Relaxed structures: Fm-3m CsF(100) on P-3m1 Ba5Nb4O15(0001)

5 cells of CsF(100) on 3 of Ba5Nb4O15(0001), with [001] along [11-20]; the film is strained by +1.1% and −2.7% in the plane and +0.7% along its normal. The learned potential PET-MAD placed the film on the substrate, for up to three pairs of terminations. DFT then relaxed up to 6 Å on each side of the interface, with the rest of the substrate held and the rest of the film rigid, and the same atoms of each slab alone.

The interface (30 Ba, 35 Cs, 35 F, 24 Nb and 90 O atoms), relaxed in r2SCAN+rVV10:
214
Lattice="5.789 0 0 -2.8945 15.0403 0 0 0 56" pbc="T T F"
Ba 0.001 3.347 6.992
Ba 2.896 8.36 6.992
Ba 0.001 13.374 6.992
O 1.411 0.825 7.248
O 4.305 5.839 7.248
O 1.411 10.852 7.248
O 4.366 0.81 7.251
O 2.9 3.378 7.252
O 1.471 5.823 7.251
O 0.005 8.391 7.252
O -1.423 10.836 7.251
O 2.9 13.405 7.252
Nb 0 0.001 8.066
Nb 2.894 5.015 8.066
Nb -0.001 10.028 8.066
Ba 2.894 1.672 9.308
Ba -0.001 6.685 9.308
Ba 2.894 11.698 9.308
O -0.002 1.716 9.561
O 1.41 4.155 9.562
O 4.381 4.158 9.56
O 2.893 6.729 9.561
O -1.484 9.168 9.562
O 1.487 9.171 9.56
O -0.002 11.743 9.561
O -1.408 14.184 9.56
O 1.411 14.182 9.562
Nb 0 3.344 10.606
Nb 2.895 8.357 10.606
Nb 0 13.371 10.606
Ba 0 0 11.838
O 2.894 0 11.838
O 1.447 2.507 11.838
O 4.342 2.507 11.838
O 0 5.013 11.838
Ba 2.894 5.013 11.838
O -1.447 7.52 11.838
O 1.447 7.52 11.838
Ba 0 10.027 11.838
O 2.895 10.027 11.838
O -1.447 12.534 11.838
O 1.447 12.534 11.838
Nb 2.894 1.671 13.076
Nb 0 6.685 13.076
Nb 2.894 11.698 13.076
O 1.469 0.848 14.1
O 4.32 0.848 14.1
O 2.894 3.317 14.1
O 1.426 5.861 14.1
O 4.363 5.861 14.1
O 0 8.331 14.1
O -1.469 10.875 14.1
O 1.469 10.875 14.1
O 2.894 13.344 14.1
Ba 0 3.342 14.294
Ba 2.894 8.356 14.294
Ba 0 13.369 14.294
Nb 0 0 15.571
Nb 2.894 5.013 15.571
Nb 0 10.027 15.571
O 0 1.647 16.398
O 1.469 4.19 16.398
O 4.321 4.19 16.398
O 2.894 6.66 16.398
O -1.426 9.204 16.398
O 1.426 9.204 16.398
O 0 11.673 16.398
O -1.469 14.217 16.398
O 1.469 14.217 16.398
Ba 2.894 1.671 16.876
Ba 0 6.685 16.876
Ba 2.894 11.698 16.876
Ba 0 3.342 18.552
Ba 2.894 8.356 18.552
Ba 0 13.369 18.552
O 1.426 0.823 19.03
O 4.363 0.823 19.03
O 2.894 3.367 19.03
O 1.468 5.837 19.03
O 4.321 5.837 19.03
O 0 8.38 19.03
O -1.426 10.85 19.03
O 1.426 10.85 19.03
O 2.894 13.394 19.03
Nb 0 0 19.857
Nb 2.894 5.013 19.857
Nb 0 10.027 19.857
Ba 2.894 1.671 21.134
Ba 0 6.685 21.134
Ba 2.894 11.698 21.134
O 0 1.696 21.329
O 1.426 4.165 21.329
O 4.363 4.165 21.329
O 2.894 6.709 21.329
O -1.469 9.179 21.329
O 1.469 9.179 21.329
O 0 11.723 21.329
O -1.426 14.192 21.329
O 1.426 14.192 21.329
Nb 0 3.342 22.352
Nb 2.894 8.356 22.352
Nb 0 13.369 22.352
Ba 0 0 23.591
O 2.894 0 23.591
O 1.447 2.507 23.591
O 4.342 2.507 23.591
O 0 5.013 23.591
Ba 2.894 5.013 23.591
O -1.447 7.52 23.591
O 1.447 7.52 23.591
Ba 0 10.027 23.591
O 2.895 10.027 23.591
O -1.447 12.534 23.591
O 1.447 12.534 23.591
Nb 2.906 1.667 24.784
Nb -0.021 6.709 24.836
Nb 2.902 11.684 24.838
O 1.475 0.855 25.829
O 4.307 0.855 25.844
O 2.902 3.301 25.844
O -1.441 10.889 25.845
O 2.927 13.349 25.843
O 1.411 5.875 25.887
O 4.353 5.868 25.86
O -0.056 8.334 25.859
O 1.502 10.876 25.9
Ba 0.014 3.357 26.06
Ba 0.036 13.339 26.09
Ba 2.838 8.364 26.173
Nb 2.878 5.008 27.319
Nb -2.809 15.036 27.288
Nb -0.082 10.032 27.384
O -0.006 1.639 28.11
O 1.554 14.216 28.127
O 1.533 4.105 28.168
O 4.318 4.19 28.151
O 1.223 9.047 28.213
O -1.575 9.379 28.222
O -1.386 14.298 28.153
Ba 3.025 1.673 28.298
O 2.894 6.583 28.274
O 0.05 11.649 28.254
Ba -0.067 6.538 28.659
Ba 2.834 11.847 28.686
Cs 0.487 2.343 30.837
Cs 0.634 13.834 30.835
F 3.381 1.816 30.86
F 0.733 5.25 30.919
F -0.937 7.565 30.93
Cs 2.068 8.137 30.856
F 1.884 10.929 30.945
F -2.149 13.136 30.909
Cs 3.559 4.818 31.044
Cs -0.892 10.448 31.119
F 0.956 1.92 33.829
Cs -1.859 13.869 33.77
Cs 3.852 1.805 33.931
Cs 1.045 4.949 33.915
F 1.415 7.955 33.917
F 1.035 13.906 33.915
F 3.942 4.803 33.95
Cs -1.49 7.813 33.957
F -1.445 10.795 33.981
Cs 1.454 10.944 33.96
Cs 1.179 1.852 36.895
F 4.073 1.852 36.895
F 1.179 4.86 36.895
Cs 4.073 4.86 36.895
Cs 1.179 7.869 36.895
F 4.073 7.869 36.895
Cs -1.716 10.877 36.895
F 1.179 10.877 36.895
F -1.716 13.885 36.895
Cs 1.179 13.885 36.895
F 1.179 1.852 39.89
Cs 4.073 1.852 39.89
Cs 1.179 4.86 39.89
F 4.073 4.86 39.89
F 1.179 7.869 39.89
Cs 4.073 7.869 39.89
F -1.716 10.877 39.89
Cs 1.179 10.877 39.89
Cs -1.716 13.885 39.89
F 1.179 13.885 39.89
Cs 1.179 1.852 42.885
F 4.073 1.852 42.885
F 1.179 4.86 42.885
Cs 4.073 4.86 42.885
Cs 1.179 7.869 42.885
F 4.073 7.869 42.885
Cs -1.716 10.877 42.885
F 1.179 10.877 42.885
F -1.716 13.885 42.885
Cs 1.179 13.885 42.885
Cs 4.08 1.86 45.888
Cs 1.186 4.868 45.888
Cs 4.08 7.876 45.888
Cs 1.186 10.884 45.888
Cs -1.709 13.892 45.888
F 1.181 1.857 45.96
F 4.075 4.865 45.96
F 1.181 7.873 45.96
F -1.714 10.881 45.96
F 1.181 13.889 45.96
F 4.07 1.851 48.799
F 1.175 4.859 48.799
F 4.07 7.868 48.799
F 1.175 10.876 48.799
F -1.719 13.884 48.799
Cs 1.178 1.853 48.918
Cs 4.072 4.861 48.918
Cs 1.178 7.869 48.918
Cs -1.717 10.877 48.918
Cs 1.178 13.885 48.918

The strained slab of Fm-3m CsF(100) alone (35 Cs and 35 F atoms), relaxed in r2SCAN+rVV10:
70
Lattice="5.789 0 0 -2.8945 15.0403 0 0 0 32" pbc="T T F"
Cs 1.167 1.859 6.95
Cs 4.06 4.87 6.972
Cs 1.171 7.877 6.962
Cs -1.728 10.887 6.96
Cs 1.169 13.89 6.977
F 4.057 1.86 7.085
F 1.164 4.869 7.087
F 4.062 7.881 7.08
F 1.165 10.886 7.088
F -1.728 13.893 7.082
F 1.159 1.848 9.926
F 4.058 4.861 9.941
F 1.174 7.865 9.935
F -1.732 10.877 9.934
F 1.165 13.884 9.943
Cs 4.06 1.853 10.011
Cs 1.166 4.855 10.017
Cs 4.072 7.87 10.009
Cs 1.169 10.87 10.018
Cs -1.727 13.882 10.013
Cs 1.173 1.852 13.027
F 4.067 1.852 13.027
F 1.173 4.86 13.027
Cs 4.067 4.86 13.027
Cs 1.173 7.868 13.027
F 4.067 7.868 13.027
Cs -1.722 10.876 13.027
F 1.173 10.876 13.027
F -1.722 13.884 13.027
Cs 1.173 13.884 13.027
F 1.173 1.852 16.022
Cs 4.067 1.852 16.022
Cs 1.173 4.86 16.022
F 4.067 4.86 16.022
F 1.173 7.868 16.022
Cs 4.067 7.868 16.022
F -1.722 10.876 16.022
Cs 1.173 10.876 16.022
Cs -1.722 13.884 16.022
F 1.173 13.884 16.022
Cs 1.173 1.852 19.017
F 4.067 1.852 19.017
F 1.173 4.86 19.017
Cs 4.067 4.86 19.017
Cs 1.173 7.868 19.017
F 4.067 7.868 19.017
Cs -1.722 10.876 19.017
F 1.173 10.876 19.017
F -1.722 13.884 19.017
Cs 1.173 13.884 19.017
Cs 4.074 1.86 22.02
Cs 1.179 4.868 22.02
Cs 4.074 7.876 22.02
Cs 1.179 10.884 22.02
Cs -1.715 13.892 22.02
F 1.174 1.857 22.092
F 4.069 4.865 22.092
F 1.174 7.873 22.092
F -1.72 10.881 22.092
F 1.174 13.889 22.092
F 4.064 1.851 24.931
F 1.169 4.859 24.931
F 4.064 7.867 24.931
F 1.169 10.875 24.931
F -1.726 13.883 24.931
Cs 1.171 1.853 25.05
Cs 4.066 4.861 25.05
Cs 1.171 7.869 25.05
Cs -1.723 10.877 25.05
Cs 1.171 13.885 25.05
